Relaxed structures: amorphous N52Si48 at 2.982 g/cm³

A learned potential made each cell by melting and quenching, and DFT then relaxed it at 0 K.

A cell of the glass, at a fixed density (N52Si48), relaxed in r2SCAN+rVV10:
100
Lattice="10.4959 0 0 0 10.4959 0 0 0 10.4959" pbc="T T T"
N 6.886 1.044 0.104
Si 7.746 9.98 0.367
Si 1.906 5.156 0.62
Si 1.151 2.978 0.762
N 4.264 0.429 0.881
N 9.26 5.367 0.887
Si 0.106 6.507 0.886
N 1.525 10.066 0.938
N 3.574 7.663 1.081
Si 0.098 9.034 1.092
Si 6.352 4.154 1.198
Si 5.607 1.389 1.252
Si 7.098 7.041 1.302
N 6.833 8.809 1.331
N 9.226 10.117 1.33
N 5.085 3.051 1.359
N 5.825 5.832 1.377
Si 2.8 0.564 1.802
N 2.419 2.28 1.768
N 3.16 5.013 1.821
Si 4.203 6.418 1.946
N 10.407 3.023 1.969
Si 9.228 4.239 2.147
N 0.029 7.637 2.201
Si 3.656 3.425 2.257
N 7.616 3.649 2.256
N 6.127 1.238 2.938
N 7.737 7.131 2.924
Si 9.292 0.059 3.017
Si 6.969 8.75 3.119
Si 9.418 6.945 3.338
N 0.5 0.367 3.402
Si 0.051 2.073 3.389
Si 7.399 2.37 3.375
N 3.301 0.469 3.488
N 8.882 1.622 3.55
N 9.716 5.214 3.484
N 4.216 6.695 3.685
N 5.418 9.228 3.849
N 8.252 9.572 3.926
Si 4.995 0.433 4.001
N 4.062 3.77 3.974
N 2.313 8.649 4.241
Si 1.903 10.357 4.333
Si 4.056 8.264 4.404
Si 3.428 5.378 4.48
N 0.68 2.972 4.692
Si 0.309 4.688 4.724
N 1.64 5.825 4.717
N 7.039 3.242 4.826
N 9.974 7.666 4.818
Si 1.196 7.542 5.047
Si 5.196 3.111 5.169
Si 8.77 8.782 5.376
N 5.073 1.381 5.485
Si 8.067 4.207 5.753
N 7.354 7.91 5.795
N 1.475 0.469 5.925
N 9.672 4.694 6.074
N 4.341 8.535 6.167
Si 1.014 2.161 6.277
Si 3.74 5.526 6.679
N 1.407 8.227 6.659
Si 6.008 8.649 6.702
N 9.383 9.74 6.671
N 7.091 5.076 6.776
Si 7.541 6.712 7.029
Si 0.653 9.777 6.973
Si 3.028 7.74 7.119
Si 5.566 1.121 7.171
Si 5.74 4.017 7.239
N 6.594 10.223 7.196
Si 2.313 3.811 7.316
Si 10.039 5.274 7.73
N 6.454 2.503 7.792
N 9.097 6.816 7.836
N 1.265 5.228 7.944
N 6.258 7.433 7.882
Si 8.231 10.305 7.895
N 4.307 1.099 8.357
Si 10.349 1.673 8.478
N 0.602 10.477 8.51
N 8.654 1.363 8.569
N 9.342 4.227 8.799
N 2.914 7.62 8.836
Si 4.529 4.886 8.945
Si 3.517 2.651 9.012
Si 2.397 5.957 9.06
Si 7.333 2.255 9.309
Si 8.889 7.739 9.297
N 8.176 9.29 9.309
Si 5.827 6.842 9.404
Si 3.847 0.054 9.682
Si 1.572 0.374 9.856
Si 8.398 4.919 9.949
N 0.729 1.937 9.959
N 7.585 6.659 10.084
Si 4.038 8.197 10.075
N 7.131 3.805 10.161
N 10.294 7.83 10.261

A cell of the glass, at a fixed density (N52Si48), relaxed in r2SCAN+rVV10:
100
Lattice="10.4959 0 0 0 10.4959 0 0 0 10.4959" pbc="T T T"
Si 3.186 0.86 0.128
Si 4.539 3.367 0.131
Si 5.754 6.048 0.258
N 4.641 1.693 0.604
N 8.641 4.076 0.56
N 5.813 4.352 0.733
Si 10.17 3.226 0.76
N 8.125 9.274 0.827
Si 2.827 8.389 0.92
Si 6.439 8.759 0.927
Si 0.371 0.45 1.112
Si 0.659 7.788 1.063
N 1.987 0.947 1.436
N 0.946 4.259 1.432
Si 2.76 4.43 1.376
Si 7.184 3.759 1.539
N 9.809 1.699 1.599
N 6.17 7.132 1.609
Si 5.488 1.076 1.956
N 6.947 2.046 2.035
N 5.66 9.795 2.039
N 0.094 9.33 2.089
Si 0.61 5.732 2.283
Si 8.8 9.138 2.396
Si 8.477 1.536 2.712
N 2.853 8.852 2.672
N 7.348 4.841 2.872
Si 7.032 6.551 3.004
Si 2.515 1.255 3.12
N 8.415 7.647 3.086
N 4.196 0.818 3.172
Si 4.353 9.596 3.225
N 9.902 5.514 3.407
N 8.402 10.448 3.438
Si 1.283 9.219 3.515
Si 3.19 3.358 3.642
Si 2.474 5.644 3.647
N 8.849 2.707 3.833
Si 8.685 4.401 3.861
N 1.486 0.299 4.277
N 3.904 6.266 4.342
Si 9.529 7.023 4.291
N 4.717 3.518 4.508
N 0.531 7.989 4.484
N 2.093 4.248 4.604
N 6.484 6.399 4.702
N 4.508 9.097 4.877
Si 5.153 5.2 5.051
Si 8.209 10.056 5.121
Si 3.685 7.617 5.454
Si 9.028 2.695 5.565
N 8.631 4.358 5.595
Si 4.729 2.147 5.699
N 8.363 8.441 5.674
N 0.242 2.555 5.844
N 6.833 0.139 5.941
Si 0.619 0.85 5.859
Si 1.214 4.026 6.041
Si 1.215 7.277 5.987
Si 5.107 10.344 5.992
N 9.657 10.421 6.026
Si 7.366 7.084 6.064
N 0.539 5.65 6.181
Si 9.252 5.782 6.267
N 3.327 2.104 6.699
N 6.019 2.631 6.691
Si 7.39 1.594 6.772
N 5.173 5.195 6.824
Si 9.43 8.956 7
Si 4.755 6.836 7.29
N 6.286 7.654 7.29
N 1.198 0.512 7.447
N 0.286 7.915 7.378
N 4.21 10.038 7.571
Si 2.877 0.697 7.675
N 1.827 3.965 7.679
Si 5.902 3.904 7.806
Si 3.148 3.015 8.15
N 8.462 8.93 8.474
N 7.445 3.751 8.593
N 9.813 5.396 8.715
N 3.86 7.382 8.652
Si 10.424 1.409 8.78
Si 7.065 7.881 8.784
Si 7.998 1.905 8.935
N 4.534 3.686 8.919
Si 0.279 6.905 8.878
Si 0.833 4.474 8.977
Si 4.37 9.011 9.022
N 2.841 1.604 9.149
Si 8.282 4.934 9.502
N 1.658 5.983 9.5
N 0.41 2.93 9.711
N 7.199 6.328 9.654
N 5.944 8.778 9.771
N 10.434 0.064 9.993
Si 9.249 9.276 9.963
Si 3.378 6.461 10.147
N 10.183 7.845 10.171
N 3.372 9.662 10.308

A cell of the glass, at a fixed density (N52Si48), relaxed in r2SCAN+rVV10:
100
Lattice="10.4959 0 0 0 10.4959 0 0 0 10.4959" pbc="T T T"
Si 6.458 6.379 0.083
N 5.944 4.703 0.174
N 10.408 5.268 0.476
N 0.93 9.494 1.017
Si 9.999 0.053 1.181
Si 4.385 9.025 1.238
Si 1.335 2.243 1.257
N 6.982 2.384 1.416
Si 7.836 9.552 1.376
Si 4.09 1.557 1.577
Si 6.044 3.796 1.637
N 1.689 3.794 1.897
N 10.377 1.59 1.99
N 4.464 3.178 1.967
Si 6.271 7.888 1.997
Si 0.322 4.815 2.08
N 2.507 1.306 2.186
Si 6.791 0.93 2.312
Si 2.164 9.471 2.314
N 5.08 0.533 2.471
Si 3.205 4.083 2.647
N 3.907 5.709 2.665
N 6.739 4.79 2.865
N 9.556 3.966 3.052
N 1.007 5.997 3.13
Si 9.943 2.313 3.541
Si 2.617 6.594 3.467
N 2.773 8.26 3.546
Si 5.456 5.682 3.603
N 6.057 7.293 3.689
N 1.287 10.18 3.761
Si 2.098 1.189 3.917
Si 8.17 4.625 3.911
N 6.775 1.172 4.058
Si 5.138 0.606 4.215
N 0.951 2.327 4.504
N 8.871 6.086 4.467
Si 0.158 6.019 4.629
N 3.64 1.397 4.818
Si 3.364 4.395 4.924
N 5.081 4.692 5.03
N 5.065 9.579 4.985
Si 7.954 1.862 5.092
N 2.755 6 5.085
Si 3.463 8.861 5.072
N 0.137 7.684 5.2
Si 6.212 8.246 5.152
N 7.633 3.592 5.296
Si 0.776 9.299 5.252
N 7.847 8.644 5.547
Si 8.961 7.328 5.653
N 0.265 4.677 5.876
Si 0.989 3.109 6.017
Si 3.784 6.948 6.093
N 2.297 9.594 6.124
Si 6.148 3.941 6.177
N 10.076 10.117 6.173
N 2.764 3.553 6.387
N 5.549 7.243 6.354
Si 3.793 2.026 6.455
N 7.713 0.942 6.638
N 5.453 2.387 6.694
Si 8.442 9.829 6.725
N 9.173 6.557 7.229
N 0.498 2.122 7.337
Si 10.243 5.202 7.438
N 3.7 6.154 7.58
Si 10.461 0.408 7.692
N 6.108 4.844 7.691
N 3.196 1.192 7.814
Si 6.511 1.477 7.815
Si 5.418 6.396 7.804
Si 2.638 10.015 7.784
Si 2.842 4.762 7.935
N 8.129 8.88 8.239
N 1.277 5.309 8.378
N 9.555 4.121 8.594
N 1.149 9.922 8.598
Si 8.83 7.389 8.713
N 6.085 0.091 8.765
N 3.738 9.213 8.799
Si 0.059 2.689 8.941
N 3.807 3.724 8.948
N 6.693 2.649 9.082
Si 5.594 3.955 9.113
Si 3.091 2.167 9.302
N 5.351 7.022 9.402
N 10.312 7.594 9.526
Si 7.528 9.917 9.5
Si 9.23 0.951 9.678
Si 0.89 6.25 9.829
N 7.996 6.252 9.774
Si 4.735 10.276 9.779
Si 3.839 7.826 9.888
Si 1.029 8.754 9.904
N 1.511 2.383 10.01
Si 8.916 4.764 10.099
N 2.175 7.358 10.077
N 4.062 1.286 10.385
Si 7.851 2.622 10.425

A cell of the glass, at a fixed density (N52Si48), relaxed in r2SCAN+rVV10:
100
Lattice="10.4959 0 0 0 10.4959 0 0 0 10.4959" pbc="T T T"
Si 2.214 1.642 0.131
Si 7.229 6.824 0.059
N 0.308 1.608 0.175
N 2.104 3.36 0.317
N 6.16 1.207 0.437
N 4.674 4.521 0.46
Si 0.447 3.43 0.557
Si 3.98 6.152 0.642
Si 4.7 0.286 0.711
N 0.353 9.458 0.661
Si 7.295 9.536 0.72
Si 6.324 4.218 1.018
N 7.854 8.008 1.233
N 8.393 0.354 1.324
Si 10.071 0.457 1.314
N 10.462 6.63 1.254
N 3.25 1.036 1.382
N 7.201 5.659 1.403
N 5.594 9.589 1.631
Si 0.613 8.218 1.834
Si 7.128 1.392 1.952
N 0.051 3.917 2.184
N 6.674 3.042 2.284
Si 0.59 5.55 2.491
N 2.346 5.636 2.497
Si 7.398 7.022 2.542
Si 2.677 7.433 2.639
Si 4.774 8.489 2.698
N 0.093 1.203 2.843
N 5.752 7.156 3.038
Si 3.113 1.41 3.109
Si 0.62 2.804 3.379
N 2.331 2.919 3.406
N 10.464 8.903 3.362
N 7.122 0.676 3.59
N 4.709 4.49 3.6
N 4.673 1.605 3.729
Si 5.648 3.065 3.71
N 2.306 0.015 3.803
Si 2.977 4.536 3.81
Si 0.598 10.449 3.908
N 0.157 6.053 4.141
N 8.295 7.291 4.066
Si 5.447 5.942 4.198
N 4.65 9.34 4.232
Si 5.571 0.226 4.298
N 2.481 7.691 4.4
Si 9.976 7.679 4.49
Si 3.031 9.265 4.801
N 0.267 3.287 5.041
N 8.468 4.709 5.06
Si 7.511 6.126 5.07
Si 7.403 1.35 5.16
N 6.555 2.931 5.163
Si 10.122 4.897 5.31
N 0.203 0.379 5.54
Si 2.855 6.326 5.453
N 4.581 6.45 5.577
N 6.176 0.436 5.905
Si 7.859 3.504 6.05
N 8.672 1.989 6.092
Si 10.38 1.97 6.134
N 10.476 8.176 6.153
N 2.48 9.567 6.425
N 7.159 6.539 6.739
Si 0.732 9.683 6.665
Si 5.136 1.496 6.836
Si 3.938 3.596 6.755
N 9.963 5.632 6.937
Si 5.445 6.238 7.019
N 2.171 6.586 7.076
Si 0.501 6.927 7.299
Si 3.439 0.116 7.445
N 5.261 4.609 7.53
N 7.936 4.086 7.744
Si 8.372 5.827 7.716
N 0.522 2.145 7.756
N 4.687 7.242 8.137
N 6.039 2.011 8.237
Si 2.241 1.853 8.291
N 3.195 3.278 8.378
N 0.33 10.079 8.39
Si 6.273 3.671 8.472
Si 3.016 7.009 8.563
Si 7.528 9.387 8.841
Si 10.189 1.156 8.918
N 0.29 7.287 9.008
N 8.631 1.794 9.239
Si 6.972 1.035 9.315
Si 5.655 8.119 9.296
Si 8.591 3.518 9.355
N 8.407 6.322 9.366
N 2.519 8.502 9.417
Si 3.912 9.585 9.424
Si 0.846 8.867 9.544
N 2.891 5.813 9.773
Si 3.292 4.159 9.855
N 7.037 3.815 10.008
N 9.988 4.363 9.987
Si 9.988 6.167 10.099

A cell of the glass, at a fixed density (N52Si48), relaxed in r2SCAN+rVV10:
100
Lattice="10.4959 0 0 0 10.4959 0 0 0 10.4959" pbc="T T T"
Si 5.886 3.835 0.025
Si 9.259 10.074 0.053
N 3.355 0.859 0.359
Si 1.12 8.438 0.512
N 9.35 1.239 0.643
Si 0.64 1.583 0.587
N 9.123 3.972 0.604
N 6.257 5.492 0.618
N 0.338 6.798 1.105
Si 8.408 2.683 1.32
N 6.598 2.867 1.287
Si 3.06 3.531 1.281
N 1.426 2.908 1.449
N 2.823 5.289 1.374
Si 9.163 7.273 1.435
N 4.046 8.251 1.363
Si 5.67 8.714 1.388
N 9.085 9.029 1.507
Si 4.109 0.809 1.86
Si 1.481 10.362 1.905
N 5.715 10.398 2.061
Si 1.541 6.077 2.22
N 4.136 2.566 2.311
Si 6.686 5.931 2.29
N 6.274 7.654 2.585
N 8.38 6.3 2.678
Si 5.715 3.099 2.797
N 3.01 10.304 2.78
Si 3.31 8.575 2.876
N 1.901 7.6 3.008
Si 0.876 3.172 3.127
Si 9.429 9.686 3.113
N 0.763 4.985 3.294
N 8.398 0.499 3.396
N 5.959 4.762 3.401
N 0.478 10.407 3.368
Si 6.693 0.396 3.455
Si 9.104 2.181 3.533
N 6.242 1.998 4.032
N 9.661 8.239 4.113
Si 5.949 8.135 4.191
Si 8.589 6.828 4.328
N 4.252 8.198 4.317
Si 0.929 8.01 4.379
N 6.47 9.704 4.718
Si 1.086 0.216 4.986
Si 2.257 3.123 5.038
Si 0.433 5.276 4.952
Si 5.684 5.204 5.131
N 6.886 6.927 5.119
N 8.701 2.551 5.257
N 1.844 9.197 5.269
N 9.326 5.734 5.364
N 1.193 6.738 5.447
Si 6.991 2.493 5.537
N 2.168 1.411 5.602
Si 3.446 8.79 5.725
N 0.67 3.825 5.794
N 6.497 4.041 6.183
Si 5.967 10.23 6.273
N 4.246 10.187 6.366
Si 9.773 3.152 6.538
Si 10.017 0.211 6.761
N 6.542 1.296 6.752
Si 3.2 0.979 6.88
Si 4.468 6.293 6.945
N 3.276 7.541 6.91
Si 6.736 7.205 7.033
Si 1.552 7.308 7.049
Si 9.478 5.996 7.11
N 8.579 7.474 7.288
N 6.654 9.025 7.409
N 10.213 1.781 7.57
N 8.905 4.372 7.574
Si 8.51 9.169 7.622
N 4.102 2.231 7.693
Si 7.172 4.371 7.815
N 0.587 6.109 7.842
N 3.916 5.209 8.138
Si 5.701 1.796 8.205
Si 0.938 9.437 8.178
N 2.256 0.347 8.299
N 6.804 5.965 8.391
Si 3.48 3.618 8.491
N 1.763 3.423 8.607
Si 1.009 1.872 8.767
N 6.443 3.224 8.938
N 5.361 0.303 9.093
Si 1.136 5.039 9.105
Si 6.507 9.533 9.156
N 8.17 9.883 9.223
Si 3.635 10.405 9.545
N 0.203 9.32 9.783
Si 3.212 5.669 10.046
Si 6.987 6.595 9.984
N 4.045 3.817 10.253
Si 3.306 8.064 10.281
N 6.255 8.241 10.272
N 8.647 6.678 10.399
Si 9.788 5.283 10.458

A cell of the glass, at a fixed density (N52Si48), relaxed in r2SCAN+rVV10:
100
Lattice="10.4959 0 0 0 10.4959 0 0 0 10.4959" pbc="T T T"
N 9.313 3.932 0.242
Si 3.871 4.75 0.252
N 2.368 5.577 0.285
N 0.998 9.399 0.313
Si 5.156 2.178 0.601
Si 9.463 5.569 0.632
N 3.709 8.329 0.646
N 9.091 1.564 0.747
N 3.709 3.092 0.71
Si 10.43 2.687 0.752
N 6.568 3.215 0.768
N 7.754 5.97 0.837
Si 6.466 10.195 1.241
N 6.37 8.419 1.42
Si 2.218 8.879 1.415
N 5.027 0.706 1.507
Si 6.623 4.803 1.459
N 4.92 5.64 1.454
Si 4.883 7.603 1.643
N 9.271 8.044 1.553
Si 1.654 5.867 1.845
Si 7.703 7.386 1.856
N 10.435 5.624 2.117
N 0.765 2.314 2.231
N 1.529 7.558 2.217
Si 8.922 0.95 2.354
N 7.424 0.238 2.517
N 2.551 10.238 2.464
Si 10.391 7.313 2.694
Si 1.186 0.687 2.846
N 10.171 10.345 2.905
Si 4.057 0.513 2.979
N 2.569 5.127 3.134
Si 4.222 5.631 3.187
N 4.48 7.334 3.3
N 7.454 6.697 3.497
N 8.986 2.202 3.635
Si 6.938 4.936 3.687
Si 0.127 2.654 3.81
N 5.128 9.911 3.959
Si 6.806 10.479 4.104
N 5.262 4.812 4.289
N 10.155 7.725 4.361
Si 9.753 9.487 4.419
N 1.295 1.441 4.472
Si 7.711 2.822 4.616
Si 1.867 4.725 4.718
Si 4.721 8.374 4.7
N 8.027 9.323 4.654
N 0.283 4.021 4.779
N 6.586 1.53 4.874
Si 3.159 1.842 4.852
Si 7.55 7.642 4.983
N 3.04 3.589 5.306
Si 0.777 0.164 5.697
N 1.668 6.114 5.712
N 3.381 8.255 5.738
Si 4.535 4.309 5.783
N 6.034 8.05 5.783
Si 0.133 6.937 5.883
Si 5.154 1.299 6.029
N 8.292 3.314 6.169
Si 9.886 3.99 6.322
Si 2.86 9.861 6.362
N 9.653 5.683 6.643
Si 2.965 6.81 6.619
N 4.255 5.689 6.763
N 5.458 3.213 6.923
Si 8.106 6.419 6.904
N 0.031 8.225 7.05
N 0.133 2.974 7.515
Si 7.182 3.572 7.462
Si 6.367 8.57 7.455
N 6.96 5.329 7.677
Si 0.228 1.113 7.76
N 7.949 7.928 7.794
N 6.496 10.254 7.834
Si 1.53 8.713 7.864
Si 5.319 5.965 8.137
N 9.253 0.113 8.154
N 2.251 7.109 8.223
Si 9.373 8.828 8.228
N 2.837 2.891 8.422
Si 4.488 3.161 8.44
N 5.194 7.7 8.515
Si 1.279 3.656 8.606
Si 7.75 0.647 8.689
N 7.672 2.451 8.755
Si 5.428 0.11 9.182
N 4.755 4.741 9.253
Si 1.415 5.955 9.302
N 4.949 1.772 9.389
Si 3.977 8.823 9.428
Si 1.758 10.282 9.437
Si 2.671 2.048 10.024
N 10.436 6.578 10.028
N 1.119 2.812 10.11
N 6.931 0.226 10.201
Si 10.134 8.314 10.437
Si 8.047 2.771 10.457
